Relaxed point defects in Cu2SiS3 (Cc)

Each is one defect in a periodic cell, named by the atoms that it adds and removes. Nearby atoms may have rearranged, and its site needn't be the most stable one. Unless it was free, the lattice is the bulk crystal's, which may come from another functional.

Co in place of one Si atom (CoCu16S24Si7, charge +1, atomic moments summing to 1.9 μB), loosely relaxed in r2SCAN:
48
Lattice="-5.1343 5.5517 5.9666 -5.1343 -5.5517 5.9666 7.4823 5.5517 5.9733" pbc="T T T"
Cu -0.976 2.722 2.946
Cu -1.026 -0.975 3.013
S -2.053 0.906 3.717
S 1.2 2.671 3.666
Cu 1.186 2.756 5.926
Co -5.036 -0.911 6.037
Cu -2.016 0.9 5.997
Cu -5.111 2.719 5.991
Si -1.883 4.598 6.072
Si 4.422 4.611 6.101
S -2.986 -0.954 6.714
S -2.932 2.88 6.695
S 3.35 2.887 6.656
S 0.141 4.62 6.66
S 6.435 4.603 6.704
S 0.202 0.852 6.827
Cu -2.94 -0.936 8.944
Cu 3.377 2.838 8.909
Cu 0.226 4.607 8.929
Si -6.052 0.961 9.034
Cu -2.945 2.812 8.969
Si 0.296 0.955 9.083
Si -2.858 6.486 9.059
Si 3.386 6.463 9.076
S -4.009 0.937 9.654
S 2.32 0.952 9.665
S -7.106 2.664 9.721
S -0.76 2.687 9.668
S 2.36 4.688 9.736
S -0.846 6.484 9.66
S 2.386 8.221 9.687
S -7.102 -0.87 9.803
S -0.784 -0.848 9.811
S -3.96 4.709 9.81
Cu -3.949 0.958 11.931
Cu -0.723 2.739 11.941
Cu 2.258 0.977 11.953
Cu -7.07 2.796 11.987
Cu -0.787 6.522 11.969
Si -3.846 4.606 12.06
S -1.827 4.616 12.649
S -4.902 2.882 12.654
S 1.372 2.873 12.675
S -8.107 0.834 12.785
S -1.787 0.863 12.779
S 1.323 6.435 12.857
Cu -4.902 2.803 14.928
Cu -1.792 4.603 14.939

Co in place of one Si atom (CoCu16S24Si7, charge +3, atomic moments summing to 1.8 μB), loosely relaxed in r2SCAN:
48
Lattice="-5.1343 5.5517 5.9666 -5.1343 -5.5517 5.9666 7.4823 5.5517 5.9733" pbc="T T T"
Cu -0.971 2.718 2.945
Cu -1.039 -0.976 3.026
S -2.042 0.908 3.72
S 1.199 2.684 3.67
Cu 1.203 2.772 5.928
Cu -1.927 -2.734 6.013
Co -5.046 -0.9 6.006
Cu -2.035 0.882 6.008
Cu -5.13 2.728 5.978
Si -1.89 4.607 6.077
Si 4.424 4.618 6.096
S -3.065 -0.967 6.689
S -2.942 2.875 6.686
S 3.354 2.884 6.684
S 0.146 4.627 6.664
S 6.442 4.616 6.726
S 0.193 0.859 6.818
Cu -2.935 -0.939 8.916
Cu 3.376 2.841 8.937
Cu 0.212 4.611 8.927
Si -6.046 0.935 9.029
Cu -2.932 2.785 8.951
Cu 0.247 8.309 8.967
Si 0.285 0.951 9.077
Si -2.875 6.484 9.072
Si 3.396 6.453 9.064
S -4.006 0.927 9.648
S 2.314 0.961 9.679
S -7.101 2.656 9.709
S -0.763 2.694 9.675
S -0.851 6.471 9.691
S 2.395 8.219 9.684
S -7.103 -0.877 9.796
S -0.78 -0.867 9.802
S -3.958 4.688 9.814
S 2.345 4.687 9.762
Cu -3.956 0.962 11.92
Cu -0.681 2.762 11.944
Cu 2.254 0.998 11.951
Cu -0.788 6.524 11.981
Si -3.845 4.614 12.061
S -4.904 2.878 12.668
S 1.42 2.939 12.677
S -1.812 4.609 12.667
S -8.104 0.856 12.79
S -1.777 0.88 12.767
S 1.348 6.374 12.813
Cu -1.813 4.611 14.944

Co in place of one Si atom (CoCu16S24Si7, charge -3, atomic moments summing to 3.4 μB), loosely relaxed in r2SCAN:
48
Lattice="-5.1343 5.5517 5.9666 -5.1343 -5.5517 5.9666 7.4823 5.5517 5.9733" pbc="T T T"
Cu -1.003 -0.932 2.949
S -2.056 0.912 3.7
S 1.195 2.608 3.699
Cu -5.139 -4.565 6.027
Co -5.016 -0.91 6.047
Cu -1.929 0.879 6.021
Cu -5.128 2.707 5.995
Cu 1.144 2.681 5.974
Si -1.881 4.621 6.043
Si 4.418 4.605 6.095
S -2.902 2.866 6.563
S 6.432 4.607 6.646
S -2.908 -0.964 6.742
S 3.347 2.894 6.655
S 0.131 4.603 6.655
S 0.191 0.864 6.995
Cu -2.879 2.726 8.829
Cu 3.369 2.833 8.929
Cu 0.182 4.634 8.943
Cu -6.146 -2.761 8.956
Cu -2.958 -0.993 8.976
Si -6.038 1.003 9.009
Si -2.912 6.439 8.979
Cu 0.18 8.377 9.02
Si 3.404 6.438 9.071
Si 0.268 1.036 9.161
S -3.918 4.637 9.471
S -4.016 0.935 9.639
S 2.305 0.963 9.703
S -7.083 2.696 9.684
S 2.346 4.707 9.715
S -0.909 6.487 9.662
S 2.379 8.189 9.681
S -7.094 -0.826 9.797
S -0.808 -0.808 9.847
S -0.802 2.735 9.765
Cu -3.961 0.946 11.919
Cu -0.767 2.74 12.049
Cu -6.981 2.799 11.955
Cu -0.827 6.494 11.988
Si -3.878 4.655 12.067
S -8.047 0.899 12.699
S 1.364 2.843 12.71
S -4.846 2.863 12.717
S -1.842 4.616 12.712
S -1.793 0.838 12.779
S 1.312 6.439 12.85
Cu -1.818 4.593 14.988

Co in place of one Si atom (CoCu16S24Si7, charge -2, atomic moments summing to 2.8 μB), loosely relaxed in r2SCAN:
48
Lattice="-5.1343 5.5517 5.9666 -5.1343 -5.5517 5.9666 7.4823 5.5517 5.9733" pbc="T T T"
Cu -1.026 -0.961 3.016
S -2.057 0.929 3.704
S 1.188 2.666 3.696
Co -5.012 -0.9 6.044
Cu -1.975 0.912 6.012
Cu -5.128 2.711 5.98
Cu 1.163 2.731 5.96
Si -1.901 4.614 6.07
Si 4.439 4.613 6.098
S 3.353 2.906 6.646
S -2.904 -0.956 6.746
S -2.931 2.882 6.66
S 0.12 4.62 6.652
S 6.446 4.603 6.693
S 0.221 0.837 6.834
Cu -6.156 -2.757 8.931
Cu -2.968 2.812 8.94
Cu 3.368 2.832 8.918
Cu 0.204 4.615 8.932
Cu -2.93 -0.951 8.974
Si -6.052 0.988 9.023
Si 0.306 0.957 9.081
Si 3.408 6.439 9.059
Si -2.883 6.514 9.072
S -0.771 2.667 9.639
S -4.028 0.939 9.652
S 2.321 0.933 9.659
S -7.106 2.669 9.723
S 2.355 4.708 9.708
S -0.865 6.485 9.658
S 2.389 8.196 9.665
S -7.111 -0.84 9.811
S -0.779 -0.833 9.824
S -3.955 4.709 9.815
Cu -3.954 0.943 11.924
Cu -0.741 2.706 11.934
Cu 2.304 0.978 11.969
Cu -7.063 2.746 11.997
Cu -0.797 6.527 11.978
Si -3.832 4.598 12.068
S -1.814 4.603 12.62
S 1.355 2.849 12.684
S -4.867 2.879 12.661
S -8.105 0.848 12.795
S -1.788 0.844 12.759
S 1.312 6.443 12.859
Cu -4.925 2.818 14.946
Cu -1.796 4.578 14.92

Co in place of one Si atom (CoCu16S24Si7, atomic moments summing to 1 μB), loosely relaxed in r2SCAN:
48
Lattice="-5.1343 5.5517 5.9666 -5.1343 -5.5517 5.9666 7.4823 5.5517 5.9733" pbc="T T T"
Cu -1.018 -0.979 3.009
Cu -0.967 2.734 2.956
S -2.046 0.909 3.718
S 1.206 2.678 3.68
Cu 1.171 2.752 5.943
Co -5.033 -0.889 6.024
Cu -2.009 0.892 6.006
Cu -5.113 2.718 5.986
Si -1.884 4.603 6.079
Si 4.435 4.607 6.102
S -2.969 -0.976 6.707
S -2.93 2.884 6.694
S 3.349 2.894 6.654
S 0.139 4.627 6.666
S 6.448 4.61 6.692
S 0.207 0.845 6.828
Cu -2.93 -0.942 8.931
Cu 3.376 2.827 8.907
Cu 0.225 4.605 8.939
Si -6.041 0.967 9.032
Cu -2.942 2.817 8.97
Si 0.308 0.951 9.085
Si -2.854 6.499 9.067
Si 3.4 6.454 9.073
S -4.007 0.936 9.659
S 2.326 0.933 9.661
S -7.102 2.661 9.717
S -0.751 2.677 9.665
S 2.368 4.688 9.733
S -0.844 6.484 9.67
S 2.393 8.207 9.681
S -7.095 -0.858 9.818
S -0.782 -0.845 9.815
S -3.952 4.716 9.814
Cu -3.942 0.954 11.935
Cu -0.722 2.719 11.946
Cu 2.278 0.995 11.965
Cu -7.055 2.773 11.985
Cu -0.783 6.525 11.986
Si -3.836 4.6 12.064
S -1.819 4.612 12.642
S -4.887 2.881 12.663
S 1.382 2.881 12.693
S -8.101 0.84 12.793
S -1.778 0.854 12.777
S 1.326 6.442 12.859
Cu -4.906 2.807 14.942
Cu -1.779 4.584 14.935

Co in place of one Si atom (CoCu16S24Si7, charge +2, atomic moments summing to 2.8 μB), loosely relaxed in r2SCAN:
48
Lattice="-5.1343 5.5517 5.9666 -5.1343 -5.5517 5.9666 7.4823 5.5517 5.9733" pbc="T T T"
Cu -0.974 2.733 2.946
Cu -1.029 -0.963 3.002
S -2.05 0.916 3.717
S 1.194 2.686 3.67
Cu 1.185 2.769 5.929
Co -5.048 -0.898 6.036
Cu -2.018 0.91 5.996
Cu -5.116 2.747 5.974
Si -1.884 4.62 6.068
Si 4.414 4.618 6.099
S -2.995 -0.945 6.699
S -2.935 2.897 6.681
S 3.339 2.895 6.671
S 0.142 4.635 6.659
S 6.437 4.619 6.702
S 0.196 0.86 6.825
Cu -2.939 -0.933 8.927
Cu -2.947 2.805 8.947
Cu 3.373 2.832 8.926
Cu 0.218 4.61 8.927
Si -6.053 0.977 9.027
Cu 0.242 8.326 8.959
Si 0.284 0.953 9.078
Si -2.877 6.495 9.062
Si 3.393 6.462 9.061
S -4.012 0.942 9.644
S 2.314 0.947 9.665
S -7.107 2.685 9.715
S -0.768 2.693 9.659
S 2.357 4.702 9.736
S -0.857 6.479 9.672
S 2.389 8.229 9.677
S -0.787 -0.858 9.808
S -7.105 -0.848 9.792
S -3.962 4.705 9.81
Cu -3.958 0.968 11.918
Cu 2.257 0.992 11.946
Cu -0.724 2.746 11.926
Cu -7.069 2.807 11.976
Cu -0.807 6.524 11.965
Si -3.859 4.613 12.058
S -1.825 4.613 12.644
S -4.91 2.881 12.662
S 1.367 2.886 12.678
S -8.108 0.855 12.785
S -1.79 0.873 12.767
S 1.318 6.457 12.834
Cu -1.806 4.604 14.92
